Relaxed structures: Pm-3m Ca3SnO(100) on P42/mnm MgTa2O6(100)

2 cells of Ca3SnO(100) on 1 of MgTa2O6(100), with [001] along [010]; the film is strained by −2.1% and −4.6% in the plane and +2.5% along its normal. The learned potential PET-MAD placed the film on the substrate, for up to three pairs of terminations. DFT then relaxed up to 6 Å on each side of the interface, with the rest of the substrate held and the rest of the film rigid, and the same atoms of each slab alone.

The interface (30 Ca, 8 Mg, 58 O, 10 Sn and 16 Ta atoms), relaxed in r2SCAN+rVV10:
122
Lattice="4.7057 0 0 0 9.1756 0 0 0 60.48" pbc="T T F"
O 2.829 2.908 7.903
O 2.824 6.266 7.899
O 3.132 0 8.036
Mg 2.354 4.588 8.878
Ta 2.459 1.528 9.007
Ta 2.459 7.645 9.005
O 1.206 9.173 9.623
O 1.237 2.949 9.862
O 1.24 6.227 9.867
O 3.691 1.589 10.417
O 3.742 4.588 10.449
O 3.692 7.586 10.414
Mg 0.037 -0.001 11.293
Ta 0.013 3.071 11.325
Ta 0.014 6.106 11.326
O 0.9 4.588 12.214
O 0.942 1.605 12.258
O 0.941 7.571 12.259
O 3.284 2.977 12.733
O 3.283 6.199 12.732
O 3.244 0 12.781
Ta 2.353 1.539 13.678
Mg 2.353 4.588 13.678
Ta 2.353 7.637 13.678
O 1.456 0 14.575
O 1.403 2.984 14.628
O 1.403 6.192 14.628
O 3.756 1.604 15.081
O 3.809 4.588 15.134
O 3.756 7.571 15.081
Mg 0 0 16.031
Ta 0 3.049 16.031
Ta 0 6.127 16.031
O 0.897 4.588 16.928
O 0.95 1.604 16.981
O 0.95 7.571 16.981
O 3.303 2.984 17.433
O 3.303 6.192 17.433
O 3.25 0 17.487
Ta 2.353 1.539 18.384
Mg 2.353 4.588 18.384
Ta 2.353 7.637 18.384
O 1.456 0 19.28
O 1.403 2.984 19.334
O 1.403 6.192 19.334
O 3.756 1.604 19.786
O 3.809 4.588 19.84
O 3.756 7.571 19.786
Mg 0 0 20.737
Ta 0 3.049 20.737
Ta 0 6.127 20.737
O 0.941 1.613 21.684
O 0.884 4.585 21.654
O 0.95 7.562 21.687
O 3.273 3.025 22.127
O 3.313 6.183 22.215
O 3.3 9.114 22.214
Ta 2.454 1.458 22.968
Mg 2.352 4.55 23.189
Ta 2.255 7.509 23.163
O 1.449 0.009 23.891
O 1.397 2.913 24.094
O 1.296 6.16 24.087
O 3.7 1.671 24.422
O 3.591 7.564 24.667
O 3.645 4.536 24.845
Mg 0.005 0.055 25.138
Ta 0.126 3.06 25.432
Ta 4.613 6.227 25.706
O 0.914 7.725 26.313
O 0.939 4.567 26.373
O 0.192 1.566 26.603
O 3.856 6.301 27.453
Ca 4.481 8.732 28.046
Ca 1.827 5.737 28.122
Ca 4.209 2.085 30.428
Sn 1.906 8.695 30.366
Ca 4.19 6.32 30.625
Sn 1.853 4.164 30.765
Ca 4.213 8.765 32.886
Ca 1.857 1.851 32.954
O 4.209 1.854 32.956
Ca 1.857 6.471 33.035
O 4.211 6.474 33.003
Ca 4.209 4.15 33.064
Ca 4.209 1.869 35.429
Sn 1.856 4.163 35.429
Ca 4.209 6.457 35.429
Sn 1.856 8.751 35.429
Ca 1.856 1.869 37.894
O 4.209 1.869 37.894
Ca 4.209 4.163 37.894
Ca 1.856 6.457 37.894
O 4.209 6.457 37.894
Ca 4.209 8.751 37.894
Ca 4.209 1.869 40.358
Sn 1.856 4.163 40.358
Ca 4.209 6.457 40.358
Sn 1.856 8.751 40.358
Ca 1.856 1.869 42.822
O 4.209 1.869 42.822
Ca 4.209 4.163 42.822
Ca 1.856 6.457 42.822
O 4.209 6.457 42.822
Ca 4.209 8.751 42.822
Ca 4.209 1.869 45.286
Sn 1.856 4.163 45.286
Ca 4.209 6.457 45.286
Sn 1.856 8.751 45.286
Ca 1.854 1.883 47.731
O 4.206 1.888 47.7
Ca 1.854 6.444 47.749
Ca 4.208 8.752 47.658
Ca 4.208 4.16 47.843
O 4.207 6.436 47.762
Sn 1.852 8.725 50
Ca 4.205 1.666 50.22
Ca 4.206 6.659 50.239
Sn 1.852 4.172 50.373
Ca 1.846 1.326 52.541
O 4.201 1.881 52.552
Ca 4.205 3.989 52.553

The strained slab of Pm-3m Ca3SnO(100) alone (30 Ca, 10 O and 10 Sn atoms), relaxed in r2SCAN+rVV10:
50
Lattice="4.7057 0 0 0 9.1756 0 0 0 38.4" pbc="T T F"
O 4.189 6.48 7.031
Ca 1.836 5.941 7.083
Ca 4.189 8.583 7.093
Sn 1.836 8.783 9.224
Ca 4.19 2.098 9.34
Ca 4.189 6.261 9.355
Sn 1.837 4.152 9.6
Ca 4.19 8.77 11.725
Ca 1.837 1.883 11.826
O 4.19 1.87 11.822
Ca 1.837 6.479 11.841
Ca 4.19 4.179 11.907
O 4.19 6.494 11.858
Ca 4.191 1.887 14.271
Sn 1.839 4.181 14.271
Ca 4.191 6.475 14.271
Sn 1.839 8.769 14.271
Ca 1.839 1.887 16.736
O 4.191 1.887 16.736
Ca 4.191 4.181 16.736
Ca 1.839 6.475 16.736
O 4.191 6.475 16.736
Ca 4.191 8.769 16.736
Ca 4.191 1.887 19.2
Sn 1.839 4.181 19.2
Ca 4.191 6.475 19.2
Sn 1.839 8.769 19.2
Ca 1.839 1.887 21.664
O 4.191 1.887 21.664
Ca 4.191 4.181 21.664
Ca 1.839 6.475 21.664
O 4.191 6.475 21.664
Ca 4.191 8.769 21.664
Ca 4.191 1.887 24.128
Sn 1.839 4.181 24.128
Ca 4.191 6.475 24.128
Sn 1.839 8.769 24.128
O 4.189 1.905 26.542
Ca 4.19 8.77 26.5
Ca 1.836 1.901 26.573
Ca 1.837 6.462 26.591
O 4.189 6.454 26.604
Ca 4.19 4.178 26.685
Sn 1.834 8.742 28.842
Ca 4.187 1.683 29.062
Ca 4.188 6.677 29.081
Sn 1.834 4.19 29.215
Ca 1.828 1.344 31.383
O 4.183 1.898 31.394
Ca 4.187 4.006 31.395
